Relaxed structures: Ru(0001) on MgF2(100) (rutile structure)

The metal film is strained to fit the substrate, and the learned potential PET-MAD placed it. DFT then relaxed the substrate's upper half and the film's two nearest planes, with the rest of the film rigid.

The substrate's slab alone (48 F and 24 Mg atoms), relaxed in r2SCAN+rVV10:
72
Lattice="-4.6043 0 0 0 -18.2291 0 0 0 28.5328" pbc="T T F"
F -2.977 -15.194 5.5
F -2.977 -12.156 5.5
F -2.977 -9.118 5.5
F -2.977 -6.079 5.5
F -2.977 -3.041 5.5
F -2.977 -0.003 5.5
Mg -2.367 -16.713 6.459
Mg -2.367 -13.675 6.459
Mg -2.367 -10.637 6.459
Mg -2.367 -7.598 6.459
Mg -2.367 -4.56 6.459
Mg -2.367 -1.522 6.459
F -1.298 -15.193 7.313
F -1.298 -12.155 7.313
F -1.298 -9.117 7.313
F -1.298 -6.078 7.313
F -1.298 -3.04 7.313
F -1.298 -0.002 7.313
F -3.661 -16.711 7.907
F -3.661 -13.673 7.907
F -3.661 -10.635 7.907
F -3.661 -7.597 7.907
F -3.661 -4.559 7.907
F -3.661 -1.52 7.907
Mg -4.603 -15.192 8.783
Mg -4.603 -12.154 8.783
Mg -4.603 -9.115 8.783
Mg -4.603 -6.077 8.783
Mg -4.603 -3.039 8.783
Mg -4.603 -0.001 8.783
F -0.908 -16.71 9.692
F -0.908 -13.672 9.692
F -0.908 -10.634 9.692
F -0.908 -7.596 9.692
F -0.908 -4.557 9.692
F -0.908 -1.519 9.692
F -3.211 -15.191 10.178
F -3.211 -12.153 10.178
F -3.211 -9.115 10.178
F -3.211 -6.076 10.178
F -3.211 -3.038 10.178
F -3.211 0 10.178
Mg -2.301 -16.711 11.086
Mg -2.301 -13.673 11.086
Mg -2.301 -10.635 11.086
Mg -2.301 -7.597 11.086
Mg -2.301 -4.558 11.086
Mg -2.301 -1.52 11.086
F -1.36 -15.192 11.963
F -1.36 -12.154 11.963
F -1.36 -9.116 11.963
F -1.36 -6.078 11.963
F -1.36 -3.04 11.963
F -1.36 -0.002 11.963
F -3.601 -16.713 12.555
F -3.601 -13.674 12.555
F -3.601 -10.636 12.555
F -3.601 -7.598 12.555
F -3.601 -4.56 12.555
F -3.601 -1.522 12.555
Mg -0.064 -15.195 13.409
Mg -0.064 -12.157 13.409
Mg -0.064 -9.118 13.409
Mg -0.064 -6.08 13.409
Mg -0.064 -3.042 13.409
Mg -0.064 -0.004 13.409
F -0.671 -16.714 14.371
F -0.671 -13.676 14.371
F -0.671 -10.638 14.371
F -0.671 -7.6 14.371
F -0.671 -4.561 14.371
F -0.671 -1.523 14.371

The strained film alone (56 Ru atoms), relaxed in r2SCAN+rVV10:
56
Lattice="-4.6043 0 0 0 -18.2291 0 0 0 28.5328" pbc="T T F"
Ru -1.293 -17.411 16.588
Ru -3.595 -16.109 16.588
Ru -1.293 -14.807 16.588
Ru -3.595 -13.505 16.588
Ru -1.293 -12.203 16.588
Ru -3.595 -10.901 16.588
Ru -1.293 -9.599 16.588
Ru -3.595 -8.297 16.588
Ru -1.293 -6.995 16.588
Ru -3.595 -5.693 16.588
Ru -1.293 -4.39 16.588
Ru -3.595 -3.088 16.588
Ru -1.293 -1.786 16.588
Ru -3.595 -0.484 16.588
Ru -4.375 -17.411 18.681
Ru -2.073 -16.109 18.681
Ru -4.375 -14.807 18.681
Ru -2.073 -13.505 18.681
Ru -4.375 -12.203 18.681
Ru -2.073 -10.901 18.681
Ru -4.375 -9.599 18.681
Ru -2.073 -8.297 18.681
Ru -4.375 -6.995 18.681
Ru -2.073 -5.693 18.681
Ru -4.375 -4.391 18.681
Ru -2.073 -3.088 18.681
Ru -4.375 -1.786 18.681
Ru -2.073 -0.484 18.681
Ru -1.299 -17.411 20.833
Ru -3.601 -16.109 20.833
Ru -1.299 -14.807 20.833
Ru -3.601 -13.505 20.833
Ru -1.299 -12.202 20.833
Ru -3.601 -10.9 20.833
Ru -1.299 -9.598 20.833
Ru -3.601 -8.296 20.833
Ru -1.299 -6.994 20.833
Ru -3.601 -5.692 20.833
Ru -1.299 -4.39 20.833
Ru -3.601 -3.088 20.833
Ru -1.299 -1.786 20.833
Ru -3.601 -0.484 20.833
Ru -4.368 -17.411 22.961
Ru -2.066 -16.109 22.961
Ru -4.368 -14.807 22.961
Ru -2.066 -13.505 22.961
Ru -4.368 -12.202 22.961
Ru -2.066 -10.9 22.961
Ru -4.368 -9.598 22.961
Ru -2.066 -8.296 22.961
Ru -4.368 -6.994 22.961
Ru -2.066 -5.692 22.961
Ru -4.368 -4.39 22.961
Ru -2.066 -3.088 22.961
Ru -4.368 -1.786 22.961
Ru -2.066 -0.484 22.961
